Relaxed structures from a DFT study of the etch step (*O)SiF3 + H2O(g) → *OH + SiF3(OH)(g) (H2O breaking the last Si-O back bond) on α-cristobalite SiO2(101) with 4.9 single silanols per nm²

They can include metastable forms, forms that only their symmetry keeps from distorting, and reference structures, such as a clean host or a free molecule. Many lattices were held, and may come from another functional. Learned potentials proposed many of the starting structures, and made any amorphous part.

A slab (3 F, 17 H, 65 O and 33 Si atoms), relaxed in r2SCAN+rVV10 with the first 40 atoms held:
118
Lattice="12.8567 0 0 -2.0524 12.6918 0 0 0 25" pbc="T T F"
H 7.08 2.814 6
H 3.353 5.987 6
H -0.375 9.16 6
H 8.755 12.333 6
H 1.73 0.184 6.474
H 10.859 3.357 6.474
H 7.132 6.53 6.474
H 3.405 9.703 6.474
O 5.86 1.102 7.332
O 2.133 4.275 7.332
O 11.262 7.448 7.332
O 7.535 10.621 7.332
Si 6.589 2.542 7.355
Si 2.862 5.715 7.355
Si -0.866 8.888 7.355
Si 8.264 12.061 7.355
Si 2.254 0.295 7.843
O 9.267 0.518 7.774
Si 11.383 3.467 7.843
O 5.539 3.691 7.774
Si 7.656 6.64 7.843
O 1.812 6.864 7.774
Si 3.929 9.813 7.843
O 10.941 10.037 7.774
O 0 2.816 7.898
O 9.129 5.989 7.898
O 5.402 9.162 7.898
O 1.675 12.335 7.898
Si 5.232 0.017 8.345
O 2.383 1.84 8.29
Si 1.505 3.19 8.345
O 11.512 5.013 8.29
Si 10.634 6.363 8.345
O 7.785 8.186 8.29
Si 6.907 9.536 8.345
O 4.058 11.358 8.29
O 7.806 2.577 8.414
O 4.078 5.75 8.414
O 0.351 8.923 8.414
O 9.481 12.096 8.414
Si 9.106 1.72 8.846
Si 5.379 4.892 8.85
Si 10.777 11.237 8.85
O 10.409 2.675 8.866
O 6.679 5.85 8.865
Si 1.654 8.066 8.852
O 2.953 9.027 8.863
O -0.773 12.189 8.867
O 5.259 0.647 9.83
O 1.51 3.808 9.842
O 10.673 7.001 9.824
O 6.904 10.181 9.828
O 8.912 1.133 10.337
O 5.198 4.292 10.339
O 1.496 7.485 10.345
O 10.543 10.655 10.337
O 9.208 5.313 11.198
Si 4.604 0.423 11.282
O 0.142 2.114 11.307
Si 0.879 3.556 11.307
Si 10 6.725 11.259
O 5.516 8.517 11.299
Si 6.293 9.934 11.298
O 1.744 11.715 11.291
O 3.607 1.645 11.617
O 8.978 7.928 11.6
O -0.154 4.743 11.673
O 5.274 11.13 11.688
Si 9.453 1.342 11.848
Si 5.722 4.504 11.857
Si 1.989 7.697 11.879
Si 11.086 10.807 11.854
O 10.902 0.666 12.041
O -0.296 10.165 11.975
O 7.183 3.857 12.08
O 3.453 7.052 12.101
O 9.6 2.906 12.218
O 5.859 6.072 12.207
O 2.122 9.27 12.227
Si 8.725 4.258 12.335
Si 1.218 10.594 12.342
O -1.622 12.362 12.277
O 5.781 0.442 12.396
Si 12.432 1.043 12.39
O 2.053 3.585 12.425
O 11.141 6.705 12.401
Si 4.994 7.424 12.38
O 7.488 9.961 12.384
Si 8.775 9.053 12.749
O 8.393 0.611 12.827
Si 3.401 2.767 12.772
O 4.678 3.754 12.84
Si -0.347 5.925 12.773
O 0.902 6.934 12.786
O 10.076 10.011 12.836
Si 5.072 12.315 12.761
O 8.919 4.934 13.806
O 12.505 1.644 13.891
O 5.172 8.005 13.891
O 1.383 11.148 13.867
H 0.895 11.944 14.103
H 0.505 1.906 14.246
O 3.116 2.057 14.209
H 9.778 4.803 14.226
H 6.079 8.125 14.208
O 8.399 8.339 14.163
O 4.86 11.685 14.245
O -0.581 5.31 14.259
H 8.784 7.472 14.337
H 3.866 1.755 14.734
H 0.134 5.423 14.891
H 3.476 7.965 14.944
O 2.526 7.892 15.111
H 2.264 8.794 15.325
F 5.122 0.37 15.58
Si 4.146 11.902 15.644
F 3.426 10.601 16.133
F 5.182 12.309 16.745

A slab (16 H, 64 O and 32 Si atoms), relaxed in r2SCAN+rVV10 with the first 40 atoms held:
112
Lattice="12.8567 0 0 -2.0524 12.6918 0 0 0 25" pbc="T T F"
H 7.08 2.814 6
H 3.353 5.987 6
H -0.375 9.16 6
H 8.755 12.333 6
H 1.73 0.184 6.474
H 10.859 3.357 6.474
H 7.132 6.53 6.474
H 3.405 9.703 6.474
O 5.86 1.102 7.332
O 2.133 4.275 7.332
O 11.262 7.448 7.332
O 7.535 10.621 7.332
Si 6.589 2.542 7.355
Si 2.862 5.715 7.355
Si -0.866 8.888 7.355
Si 8.264 12.061 7.355
Si 2.254 0.295 7.843
O 9.267 0.518 7.774
Si 11.383 3.467 7.843
O 5.539 3.691 7.774
Si 7.656 6.64 7.843
O 1.812 6.864 7.774
Si 3.929 9.813 7.843
O 10.941 10.037 7.774
O 0 2.816 7.898
O 9.129 5.989 7.898
O 5.402 9.162 7.898
O 1.675 12.335 7.898
Si 5.232 0.017 8.345
O 2.383 1.84 8.29
Si 1.505 3.19 8.345
O 11.512 5.013 8.29
Si 10.634 6.363 8.345
O 7.785 8.186 8.29
Si 6.907 9.536 8.345
O 4.058 11.358 8.29
O 7.806 2.577 8.414
O 4.078 5.75 8.414
O 0.351 8.923 8.414
O 9.481 12.096 8.414
Si 1.646 8.065 8.85
Si 9.106 1.72 8.855
O 10.409 2.675 8.865
Si 5.378 4.893 8.854
O 6.68 5.848 8.867
O 2.956 9.014 8.868
Si 10.783 11.239 8.853
O -0.772 12.196 8.865
O 5.26 0.656 9.826
O 1.539 3.838 9.819
O 10.657 7.007 9.821
O 6.929 10.139 9.844
O 1.399 7.489 10.338
O 8.919 1.158 10.359
O 5.177 4.331 10.358
O 10.602 10.671 10.353
O 0.074 2.16 11.207
O 9.185 5.348 11.224
O 1.789 11.644 11.231
Si 4.595 0.386 11.266
Si 0.856 3.578 11.251
Si 9.981 6.762 11.261
O 5.452 8.522 11.311
Si 6.286 9.915 11.305
O 3.555 1.577 11.602
O -0.169 4.777 11.583
O 8.972 7.973 11.599
O 5.289 11.148 11.622
Si 9.395 1.377 11.894
Si 5.642 4.516 11.899
Si 1.901 7.662 11.865
Si 11.079 10.887 11.887
O 3.369 7.009 12.017
O 10.866 0.767 12.142
O 7.123 3.923 12.13
O -0.305 10.274 12.132
O 9.507 2.944 12.274
O 5.734 6.073 12.332
O 2.051 9.218 12.274
O -1.659 12.455 12.264
O 5.753 0.422 12.395
Si 12.416 1.139 12.366
O 2.014 3.587 12.382
Si 8.665 4.318 12.37
O 11.143 6.762 12.385
Si 4.882 7.446 12.373
O 7.439 9.913 12.436
Si 1.248 10.618 12.375
Si 3.325 2.709 12.741
Si -0.405 5.885 12.743
O 8.343 0.598 12.845
O 4.601 3.699 12.833
O 0.872 6.877 12.838
Si 8.789 9.075 12.782
O 10.023 10.119 12.831
Si 5.036 12.274 12.759
O -0.205 1.857 13.814
O 8.86 5.03 13.826
O 5.013 8.172 13.828
O 1.487 11.311 13.832
O -0.753 5.141 14.149
H 0.701 1.808 14.154
O 2.962 1.995 14.16
H 9.765 5.039 14.171
H 8.545 7.396 14.227
O 8.663 8.353 14.222
H 2.395 11.27 14.166
O 4.688 11.565 14.184
H 3.327 1.116 14.32
H -0.45 4.23 14.253
H 5.166 10.757 14.403
H 4.958 7.619 14.611
